Relaxed structures from a DFT study of Cd on B's site at the intrinsic stacking fault on (111) in BN (F-43m)

They can include metastable forms and reference structures, such as a clean host or a free molecule. Learned potentials proposed many of the starting structures, and made any amorphous part.

A guest at one site (B131CdN132, charge -1), relaxed in r2SCAN:
264
Lattice="7.6573 -4.4209 0 0 8.8419 0 0 0 22.9619" pbc="T T T"
N 6.38 -2.21 1.53
N 0.003 0.001 1.525
N 2.553 0 1.531
N 5.103 0.001 1.525
N 1.277 2.21 1.531
N 3.828 2.21 1.531
N 6.382 2.211 1.53
N -0.001 4.421 1.53
N 2.553 4.418 1.525
N 5.106 4.421 1.53
N 1.277 6.63 1.53
N 3.829 6.63 1.53
B 6.375 -0.734 2.05
B 6.387 3.687 2.05
B 2.553 5.887 2.05
B 5.105 -2.948 2.055
B 1.277 -0.737 2.054
B 3.828 -0.737 2.054
B 0.001 1.474 2.054
B 2.553 1.473 2.059
B 5.104 1.474 2.054
B 1.277 3.683 2.054
B 3.829 3.683 2.054
B 0 5.894 2.055
N 5.105 -2.948 3.608
N 1.279 -0.739 3.603
N 3.827 -0.739 3.603
N 6.369 -0.73 3.594
N 0 1.476 3.603
N 2.553 1.473 3.613
N 5.106 1.476 3.603
N 1.274 3.683 3.603
N 3.832 3.683 3.603
N 6.394 3.691 3.594
N 0 5.894 3.608
N 2.553 5.88 3.594
B 6.387 -3.679 4.131
B 5.098 -1.472 4.131
B 7.638 -1.463 4.114
B 1.277 0.737 4.141
B 3.829 0.737 4.141
B 6.376 0.742 4.131
B 2.553 2.947 4.141
B 5.125 2.958 4.114
B 1.275 5.15 4.131
B 3.831 5.15 4.131
B 2.553 7.346 4.114
B 0.008 7.37 4.131
N 7.615 -1.449 5.636
N 5.147 2.971 5.636
N 2.553 7.319 5.636
N 6.388 -3.673 5.687
N 5.092 -1.473 5.687
N 1.272 0.734 5.693
N 3.833 0.734 5.693
N 6.374 0.748 5.687
N 2.553 2.952 5.693
N 1.27 5.146 5.687
N 3.835 5.146 5.687
N 0.014 7.369 5.687
B 6.361 -2.197 6.209
B 2.553 -0.072 6.194
B 0.01 0.005 6.22
B 5.096 0.005 6.22
B 7.636 0.01 6.209
B 1.214 2.246 6.194
B 3.891 2.246 6.194
B 6.401 2.224 6.209
B 2.553 4.41 6.22
B 5.127 4.431 6.209
B 1.278 6.607 6.209
B 3.827 6.607 6.209
N 2.553 -0.344 7.657
N 0.978 2.382 7.657
N 4.127 2.382 7.657
N 6.318 -2.192 7.784
N 0.015 0.008 7.778
N 5.09 0.008 7.778
N 7.61 0.045 7.784
N 6.445 2.229 7.784
N 2.553 4.403 7.778
N 5.153 4.466 7.784
N 1.261 6.567 7.784
N 3.845 6.567 7.784
B 5.105 -2.948 8.303
B 7.6 -2.905 8.281
B 3.821 -0.809 8.281
B 6.353 -0.721 8.305
Cd 2.553 1.473 8.327
B 5.163 1.516 8.281
B 1.21 3.713 8.281
B 3.895 3.713 8.281
B 6.409 3.7 8.305
B 0 5.894 8.303
B 2.553 5.862 8.305
B 1.285 8.033 8.281
N 5.105 -2.948 9.886
N 1.285 -0.742 9.888
N 3.82 -0.742 9.888
N 6.372 -0.731 9.883
N 0 1.483 9.888
N 5.105 1.483 9.888
N 1.268 3.679 9.888
N 3.838 3.679 9.888
N 6.391 3.69 9.883
N 0 5.894 9.886
N 2.553 5.883 9.883
N 2.553 1.473 10.26
B 6.385 -3.679 10.406
B 5.098 -1.473 10.406
B 7.654 -1.472 10.409
B 6.377 0.742 10.406
B 5.109 2.949 10.409
B 1.273 5.151 10.406
B 3.832 5.151 10.406
B 0.007 7.368 10.406
B 2.553 7.364 10.409
B 1.275 0.736 10.489
B 3.83 0.736 10.489
B 2.553 2.949 10.489
N 2.553 -1.472 12.003
N 5.108 -1.477 11.998
N 6.386 0.736 11.998
N 0.002 2.946 12.003
N 5.103 2.946 12.003
N 7.654 2.944 11.998
N 1.275 5.162 11.998
N 3.83 5.162 11.998
N 6.377 5.156 11.998
N 1.243 0.717 12.062
N 3.862 0.717 12.062
N 2.553 2.985 12.062
B 7.647 -2.951 12.541
B 5.105 -2.948 12.516
B 3.838 -0.744 12.541
B 6.384 -0.739 12.518
B 5.116 1.469 12.541
B 1.275 3.695 12.541
B 3.831 3.695 12.541
B 6.378 3.682 12.518
B 0 5.894 12.516
B 2.553 5.898 12.518
B 1.268 8.097 12.541
B 2.553 1.473 12.552
N 5.105 -2.948 14.104
N 7.651 -2.944 14.117
N 3.829 -0.744 14.117
N 6.379 -0.736 14.105
N 2.553 1.473 14.123
N 5.112 1.477 14.117
N 1.27 3.688 14.117
N 3.835 3.688 14.117
N 6.383 3.685 14.105
N 0 5.894 14.104
N 2.553 5.892 14.105
N 1.276 8.097 14.117
B 6.379 -3.684 14.625
B 5.106 -1.476 14.625
B 7.653 -1.471 14.629
B 1.274 0.735 14.631
B 3.832 0.735 14.631
B 6.383 0.737 14.625
B 5.109 2.949 14.629
B 2.553 2.95 14.631
B 1.275 5.159 14.625
B 3.83 5.159 14.625
B 0 7.366 14.625
B 2.553 7.363 14.629
N 5.107 -1.475 16.19
N 7.656 -1.473 16.192
N 1.275 0.736 16.192
N 3.83 0.736 16.192
N 6.383 0.736 16.19
N 2.553 2.949 16.192
N 5.107 2.948 16.192
N 7.656 2.946 16.19
N 1.276 5.159 16.19
N 3.829 5.159 16.19
N 6.38 5.157 16.19
N 2.553 7.366 16.192
B 3.829 -2.211 16.706
B 6.381 -2.211 16.706
B 2.553 -0.001 16.706
B 5.107 -0.001 16.705
B 1.276 2.211 16.706
B 3.83 2.211 16.706
B 6.382 2.21 16.706
B 0 4.421 16.706
B 2.553 4.422 16.705
B 5.105 4.421 16.706
B 7.656 4.42 16.705
B 1.276 6.631 16.706
N 3.829 -2.211 18.267
N 6.381 -2.211 18.267
N 0 -0.001 18.267
N 2.553 0 18.267
N 5.106 -0.001 18.267
N 1.276 2.21 18.267
N 3.829 2.21 18.267
N 6.381 2.21 18.267
N 0.001 4.421 18.267
N 2.553 4.421 18.267
N 5.105 4.421 18.267
N 1.276 6.631 18.267
B 5.105 -2.948 18.784
B 1.276 -0.737 18.784
B 3.829 -0.737 18.784
B 6.382 -0.737 18.784
B 0 1.473 18.784
B 2.553 1.473 18.784
B 5.105 1.473 18.784
B 1.276 3.684 18.784
B 3.829 3.684 18.784
B 6.381 3.684 18.784
B 0 5.894 18.784
B 2.553 5.895 18.784
N 5.105 -2.948 20.343
N 1.276 -0.737 20.342
N 3.829 -0.737 20.342
N 6.381 -0.737 20.343
N 0 1.473 20.342
N 2.553 1.473 20.342
N 5.105 1.473 20.342
N 1.277 3.684 20.342
N 3.829 3.684 20.342
N 6.381 3.684 20.343
N 0 5.894 20.343
N 2.553 5.894 20.343
B 6.381 -3.684 20.862
B 2.553 -1.474 20.862
B 5.105 -1.474 20.862
B 1.277 0.737 20.861
B 3.829 0.737 20.861
B 6.381 0.737 20.862
B 0 2.947 20.862
B 2.553 2.947 20.861
B 5.105 2.947 20.862
B 1.276 5.158 20.862
B 3.829 5.158 20.862
B 0 7.368 20.862
N 6.381 -3.684 22.417
N 2.553 -1.474 22.418
N 5.105 -1.474 22.417
N 1.277 0.737 22.416
N 3.828 0.737 22.416
N 6.381 0.737 22.417
N 0 2.947 22.418
N 2.553 2.946 22.416
N 5.105 2.947 22.418
N 1.276 5.157 22.417
N 3.829 5.157 22.417
N 0 7.368 22.417
B 3.829 -2.211 22.939
B 6.381 -2.211 22.939
B 0.002 0 22.937
B 2.553 0 22.94
B 5.104 0 22.937
B 1.277 2.21 22.94
B 3.828 2.21 22.94
B 6.382 2.21 22.939
B 0 4.421 22.939
B 2.553 4.419 22.937
B 5.105 4.421 22.939
B 1.276 6.631 22.939

A guest at one site (B131CdN132, charge -1), relaxed in r2SCAN:
264
Lattice="7.6573 -4.4209 0 0 8.8419 0 0 0 22.9619" pbc="T T T"
N 2.553 -0.343 1.405
N 0.98 2.381 1.405
N 4.125 2.381 1.405
N 6.318 -2.193 1.531
N 0.015 0.008 1.525
N 5.09 0.008 1.525
N 7.61 0.045 1.531
N 6.444 2.228 1.531
N 2.553 4.403 1.525
N 5.152 4.466 1.531
N 1.261 6.567 1.531
N 3.845 6.567 1.531
B 7.6 -2.905 2.028
B 3.821 -0.808 2.028
B 5.163 1.516 2.028
B 1.211 3.712 2.028
B 3.894 3.712 2.028
B 1.284 8.034 2.028
B 5.105 -2.948 2.051
B 6.354 -0.721 2.051
Cd 2.553 1.473 2.083
B 6.409 3.7 2.051
B 0 5.894 2.051
B 2.553 5.862 2.051
N 5.105 -2.948 3.635
N 1.284 -0.742 3.635
N 3.821 -0.742 3.635
N 6.372 -0.732 3.63
N 0 1.483 3.635
N 5.105 1.483 3.635
N 1.268 3.679 3.635
N 3.837 3.679 3.635
N 6.391 3.689 3.63
N 0 5.894 3.635
N 2.553 5.883 3.63
N 2.553 1.473 4.019
B 6.386 -3.68 4.15
B 5.099 -1.473 4.15
B 7.654 -1.472 4.149
B 6.377 0.741 4.15
B 5.108 2.949 4.149
B 1.275 5.151 4.15
B 3.83 5.151 4.15
B 0.006 7.369 4.15
B 2.553 7.364 4.149
B 1.275 0.736 4.234
B 3.83 0.736 4.234
B 2.553 2.948 4.234
N 5.108 -1.476 5.731
N 7.656 -1.473 5.731
N 6.384 0.735 5.731
N 5.106 2.948 5.731
N 7.654 2.945 5.731
N 1.277 5.161 5.731
N 3.829 5.161 5.731
N 6.378 5.155 5.731
N 2.553 7.366 5.731
N 1.242 0.717 5.794
N 3.863 0.717 5.794
N 2.553 2.986 5.794
B 3.831 -2.21 6.242
B 6.381 -2.213 6.242
B 6.381 2.208 6.242
B 0.002 4.422 6.242
B 5.103 4.422 6.242
B 1.275 6.632 6.242
B 2.553 -0.008 6.27
B 5.119 -0.008 6.271
B 1.27 2.214 6.27
B 3.835 2.214 6.27
B 2.553 4.436 6.271
B 7.644 4.413 6.271
N 3.83 -2.209 7.817
N 6.382 -2.213 7.817
N 2.553 -0.005 7.832
N 5.116 -0.007 7.834
N 1.273 2.212 7.832
N 3.833 2.212 7.832
N 6.38 2.208 7.817
N 0.002 4.421 7.817
N 2.553 4.434 7.834
N 5.103 4.421 7.817
N 7.646 4.414 7.834
N 1.275 6.633 7.817
B 5.105 -2.948 8.329
B 7.654 -2.95 8.338
B 3.833 -0.74 8.338
B 6.386 -0.74 8.337
B 2.553 1.473 8.339
B 5.109 1.471 8.338
B 1.276 3.688 8.338
B 3.829 3.688 8.338
B 6.376 3.681 8.337
B 0 5.894 8.329
B 2.553 5.9 8.337
B 1.273 8.102 8.338
N 5.105 -2.948 9.898
N 7.656 -2.948 9.902
N 3.83 -0.738 9.902
N 6.385 -0.739 9.902
N 2.553 1.473 9.902
N 5.107 1.472 9.902
N 1.276 3.685 9.902
N 3.829 3.685 9.902
N 6.378 3.682 9.902
N 0 5.894 9.898
N 2.553 5.898 9.902
N 1.275 8.104 9.902
B 2.553 -1.473 10.421
B 5.107 -1.475 10.419
B 1.275 0.736 10.42
B 3.83 0.736 10.42
B 6.383 0.736 10.419
B 0.001 2.946 10.421
B 2.553 2.948 10.42
B 5.104 2.946 10.421
B 7.656 2.946 10.419
B 1.276 5.159 10.419
B 3.829 5.159 10.419
B 6.38 5.156 10.419
N 2.553 -1.473 11.994
N 5.106 -1.474 11.993
N 1.276 0.736 11.994
N 3.829 0.736 11.994
N 6.382 0.736 11.993
N 0.001 2.947 11.994
N 2.553 2.947 11.994
N 5.105 2.947 11.994
N 1.276 5.158 11.993
N 3.829 5.158 11.993
N 6.381 5.157 11.993
N 0 7.367 11.993
B 5.105 -2.948 12.518
B 1.276 -0.737 12.519
B 3.829 -0.737 12.519
B 6.382 -0.737 12.519
B 0 1.473 12.519
B 2.553 1.473 12.518
B 5.105 1.473 12.519
B 1.277 3.684 12.519
B 3.829 3.684 12.519
B 6.381 3.683 12.519
B 0 5.894 12.518
B 2.553 5.895 12.519
N 5.105 -2.948 14.088
N 1.276 -0.737 14.088
N 3.829 -0.737 14.088
N 6.381 -0.737 14.088
N 0 1.473 14.088
N 2.553 1.473 14.087
N 5.105 1.473 14.088
N 1.277 3.684 14.088
N 3.829 3.684 14.088
N 6.381 3.684 14.088
N 0 5.894 14.088
N 2.553 5.894 14.088
B 6.381 -3.684 14.611
B 2.553 -1.474 14.611
B 5.105 -1.474 14.611
B 1.277 0.737 14.61
B 3.829 0.737 14.61
B 6.381 0.736 14.611
B 0 2.947 14.611
B 2.553 2.947 14.61
B 5.105 2.947 14.611
B 1.276 5.157 14.611
B 3.829 5.157 14.611
B 0 7.368 14.611
N 6.381 -3.684 16.164
N 2.553 -1.474 16.165
N 5.105 -1.474 16.164
N 1.277 0.737 16.164
N 3.828 0.737 16.164
N 6.381 0.737 16.164
N 0 2.947 16.165
N 2.553 2.946 16.164
N 5.105 2.947 16.165
N 1.276 5.157 16.164
N 3.829 5.157 16.164
N 0.001 7.368 16.164
B 3.829 -2.211 16.687
B 6.381 -2.211 16.687
B 0.001 0 16.685
B 2.553 0 16.687
B 5.104 0 16.685
B 1.277 2.21 16.687
B 3.828 2.21 16.687
B 6.382 2.21 16.687
B 0 4.421 16.687
B 2.553 4.419 16.685
B 5.105 4.421 16.687
B 1.276 6.631 16.687
N 6.38 -2.21 18.239
N 0.003 0.001 18.235
N 2.553 0 18.24
N 5.103 0.001 18.235
N 1.277 2.21 18.24
N 3.828 2.21 18.24
N 6.382 2.211 18.239
N -0.001 4.421 18.239
N 2.553 4.418 18.235
N 5.106 4.421 18.239
N 1.277 6.63 18.239
N 3.829 6.63 18.239
B 5.105 -2.948 18.765
B 1.277 -0.737 18.763
B 3.828 -0.737 18.763
B 6.375 -0.734 18.759
B 0.001 1.473 18.763
B 2.553 1.473 18.769
B 5.104 1.473 18.763
B 1.277 3.683 18.763
B 3.829 3.683 18.763
B 6.387 3.687 18.759
B 0 5.894 18.765
B 2.553 5.887 18.759
N 5.105 -2.948 20.317
N 3.827 -0.739 20.312
N 6.369 -0.73 20.303
N 0 1.476 20.312
N 2.553 1.473 20.322
N 5.106 1.476 20.312
N 1.274 3.683 20.312
N 3.832 3.683 20.312
N 6.394 3.691 20.303
N 0 5.894 20.317
N 2.553 5.88 20.303
N 1.279 8.103 20.312
B 6.387 -3.679 20.841
B 5.098 -1.472 20.841
B 7.638 -1.463 20.823
B 1.277 0.737 20.85
B 3.829 0.737 20.85
B 6.376 0.742 20.841
B 2.553 2.946 20.85
B 5.124 2.958 20.823
B 1.275 5.15 20.841
B 3.831 5.15 20.841
B 2.553 7.345 20.823
B 0.008 7.37 20.841
N 7.616 -1.45 22.346
N 5.147 2.971 22.346
N 2.553 7.319 22.346
N 6.388 -3.673 22.396
N 5.092 -1.474 22.396
N 1.272 0.734 22.402
N 3.833 0.734 22.402
N 6.374 0.748 22.396
N 2.553 2.951 22.402
N 1.27 5.146 22.396
N 3.835 5.146 22.396
N 0.013 7.368 22.396
B 6.361 -2.198 22.919
B 2.553 -0.072 22.903
B 0.009 0.005 22.929
B 5.096 0.005 22.929
B 7.636 0.01 22.919
B 1.215 2.246 22.903
B 3.891 2.246 22.903
B 6.401 2.223 22.919
B 2.553 4.41 22.929
B 5.127 4.431 22.919
B 1.278 6.607 22.919
B 3.827 6.607 22.919

A guest at one site (B131CdN132, charge -1), relaxed in r2SCAN:
264
Lattice="7.6573 -4.4209 0 0 8.8419 0 0 0 22.9619" pbc="T T T"
Cd 0.001 0 -0.001
N 3.82 -2.205 1.546
N 3.839 2.216 1.546
N 0.001 4.41 1.546
N 6.373 -2.215 1.551
N 2.553 0.009 1.551
N 5.105 0 1.551
N 1.285 2.206 1.551
N 6.39 2.206 1.551
N 2.553 4.421 1.551
N 5.105 4.43 1.551
N 1.269 6.627 1.551
N 0.001 0 1.935
B 5.102 -2.945 2.065
B 3.825 -0.732 2.066
B 6.38 -0.743 2.066
B 2.556 1.475 2.065
B 5.111 1.475 2.066
B 1.278 3.678 2.066
B 3.833 3.688 2.066
B 0.001 5.891 2.065
B 2.547 5.896 2.066
B 1.278 -0.737 2.15
B 0.001 1.475 2.15
B 6.38 3.683 2.15
N 5.104 -2.947 3.647
N 3.832 -0.739 3.647
N 6.382 -0.733 3.647
N 2.554 1.474 3.647
N 5.102 1.472 3.647
N 1.277 3.688 3.647
N 3.826 3.682 3.647
N 0.001 5.893 3.647
N 2.556 5.893 3.647
N 1.311 -0.756 3.71
N 0.001 1.513 3.71
N 6.347 3.665 3.71
B 6.375 -3.68 4.186
B 2.567 -1.481 4.186
B 5.107 -1.472 4.158
B 1.283 0.74 4.186
B 3.829 0.735 4.158
B 6.38 0.738 4.158
B 2.551 2.948 4.158
B 5.092 2.94 4.186
B 0.001 2.963 4.186
B 1.279 5.159 4.158
B 3.829 5.156 4.158
B 0.001 7.361 4.186
N 6.378 -3.682 5.748
N 2.564 -1.48 5.75
N 5.107 -1.473 5.733
N 1.28 0.739 5.748
N 3.828 0.735 5.733
N 6.381 0.739 5.733
N 2.551 2.948 5.733
N 5.094 2.941 5.75
N 0.001 2.96 5.75
N 1.278 5.159 5.733
N 3.83 5.156 5.733
N 0.001 7.364 5.748
B 5.105 0 6.246
B 2.553 4.421 6.246
B 3.834 -2.213 6.253
B 6.381 -2.206 6.254
B 0.001 0 6.255
B 2.557 -0.002 6.254
B 1.277 2.215 6.254
B 3.824 2.208 6.253
B 6.378 2.208 6.254
B 0.001 4.427 6.253
B 5.102 4.419 6.254
B 1.28 6.629 6.254
N 3.833 -2.212 7.818
N 6.381 -2.209 7.818
N 0.001 0 7.818
N 2.555 -0.001 7.818
N 5.105 0 7.814
N 1.277 2.212 7.818
N 3.826 2.209 7.818
N 6.38 2.21 7.818
N 0.001 4.425 7.818
N 2.553 4.421 7.814
N 5.104 4.42 7.818
N 1.278 6.63 7.818
B 5.106 -2.948 8.333
B 1.278 -0.737 8.332
B 3.831 -0.738 8.331
B 6.382 -0.735 8.331
B 0.001 1.475 8.332
B 2.552 1.473 8.333
B 5.104 1.473 8.331
B 1.277 3.686 8.331
B 3.828 3.683 8.331
B 6.381 3.684 8.332
B 0.001 5.895 8.333
B 2.554 5.894 8.331
N 5.106 -2.948 9.894
N 1.277 -0.737 9.893
N 3.83 -0.737 9.893
N 6.382 -0.736 9.893
N 0.001 1.474 9.893
N 2.552 1.473 9.894
N 5.105 1.473 9.893
N 1.277 3.685 9.893
N 3.828 3.684 9.893
N 6.381 3.684 9.893
N 0.001 5.895 9.894
N 2.554 5.894 9.893
B 6.382 -3.684 10.415
B 2.553 -1.474 10.414
B 5.106 -1.474 10.415
B 1.277 0.737 10.415
B 3.829 0.737 10.415
B 6.381 0.737 10.415
B 0.001 2.948 10.414
B 2.553 2.947 10.415
B 5.105 2.947 10.414
B 1.277 5.158 10.415
B 3.829 5.158 10.415
B 0.001 7.368 10.415
N 6.382 -3.684 11.985
N 2.553 -1.474 11.985
N 5.105 -1.474 11.985
N 1.277 0.737 11.985
N 3.829 0.737 11.985
N 6.382 0.737 11.985
N 0.001 2.947 11.985
N 2.553 2.947 11.985
N 5.105 2.947 11.985
N 1.277 5.158 11.985
N 3.829 5.158 11.985
N 0.001 7.368 11.985
B 5.105 -2.947 12.513
B 1.276 -0.737 12.512
B 3.829 -0.737 12.512
B 6.382 -0.737 12.512
B 0.001 1.473 12.512
B 2.553 1.474 12.513
B 5.105 1.474 12.512
B 1.277 3.684 12.512
B 3.829 3.684 12.512
B 6.382 3.684 12.512
B 0.001 5.895 12.513
B 2.553 5.895 12.512
N 5.105 -2.947 14.079
N 1.276 -0.736 14.078
N 3.829 -0.737 14.078
N 6.382 -0.737 14.078
N 0.001 1.473 14.078
N 2.553 1.474 14.079
N 5.106 1.474 14.078
N 1.277 3.684 14.078
N 3.829 3.684 14.078
N 6.382 3.684 14.078
N 0.001 5.895 14.079
N 2.553 5.895 14.078
B 6.382 -3.684 14.604
B 2.552 -1.473 14.602
B 5.105 -1.473 14.604
B 1.276 0.737 14.604
B 3.829 0.737 14.604
B 6.381 0.737 14.604
B 0.001 2.946 14.602
B 2.553 2.948 14.604
B 5.107 2.948 14.602
B 1.277 5.158 14.604
B 3.829 5.158 14.604
B 0.001 7.369 14.604
N 6.382 -3.684 16.156
N 2.55 -1.472 16.151
N 5.104 -1.473 16.155
N 1.276 0.737 16.156
N 3.83 0.737 16.155
N 6.382 0.736 16.155
N 0.001 2.944 16.151
N 2.554 2.948 16.155
N 5.108 2.949 16.151
N 1.277 5.157 16.155
N 3.828 5.158 16.155
N 0.001 7.369 16.156
B 3.823 -2.207 16.675
B 6.382 -2.211 16.679
B 0.001 0 16.685
B 2.552 0 16.679
B 5.105 0 16.681
B 1.277 2.21 16.679
B 3.835 2.214 16.675
B 6.382 2.211 16.679
B 0.001 4.414 16.675
B 2.553 4.421 16.681
B 5.106 4.421 16.679
B 1.276 6.632 16.679
N 3.817 -2.203 18.219
N 6.379 -2.211 18.228
N 0.001 0 18.238
N 2.554 0.003 18.228
N 5.105 0 18.233
N 1.28 2.21 18.228
N 3.841 2.218 18.219
N 6.384 2.209 18.228
N 0.001 4.407 18.219
N 2.553 4.421 18.233
N 5.105 4.424 18.228
N 1.275 6.629 18.228
B 5.086 -2.936 18.739
B 2.572 1.485 18.739
B 0.001 5.872 18.739
B 1.276 -0.737 18.766
B 3.824 -0.731 18.757
B 6.38 -0.744 18.757
B 0.001 1.473 18.766
B 5.113 1.476 18.757
B 1.278 3.677 18.757
B 3.835 3.689 18.757
B 6.382 3.684 18.766
B 2.546 5.897 18.757
N 5.063 -2.923 20.262
N 1.281 -0.739 20.318
N 3.822 -0.726 20.312
N 6.375 -0.748 20.312
N 0.001 1.478 20.318
N 2.595 1.498 20.262
N 5.119 1.474 20.312
N 1.283 3.672 20.312
N 3.836 3.695 20.312
N 6.378 3.682 20.318
N 0.001 5.846 20.262
N 2.54 5.895 20.312
B 6.32 -3.648 20.819
B 2.544 -1.468 20.845
B 5.084 -1.463 20.835
B 6.383 0.713 20.835
B 1.339 0.773 20.819
B 3.849 0.75 20.835
B 0.001 2.937 20.845
B 2.574 2.958 20.835
B 5.115 2.953 20.845
B 1.275 5.134 20.835
B 3.809 5.171 20.835
B 0.001 7.297 20.819
N 6.085 -3.513 22.282
N 1.573 0.908 22.282
N 0.001 7.026 22.282
N 2.538 -1.465 22.403
N 5.058 -1.428 22.409
N 6.366 0.673 22.409
N 3.892 0.755 22.409
N 0.001 2.93 22.403
N 2.6 2.993 22.409
N 5.12 2.956 22.403
N 1.292 5.094 22.409
N 3.766 5.176 22.409
B 3.801 -2.194 22.929
B 6.316 -2.182 22.906
B 2.611 0.042 22.906
B 5.105 0 22.929
B 6.39 2.14 22.906
B 1.342 2.239 22.906
B 3.857 2.227 22.929
B 0.001 4.389 22.929
B 2.553 4.421 22.929
B 5.048 4.463 22.906
B 1.269 6.56 22.906
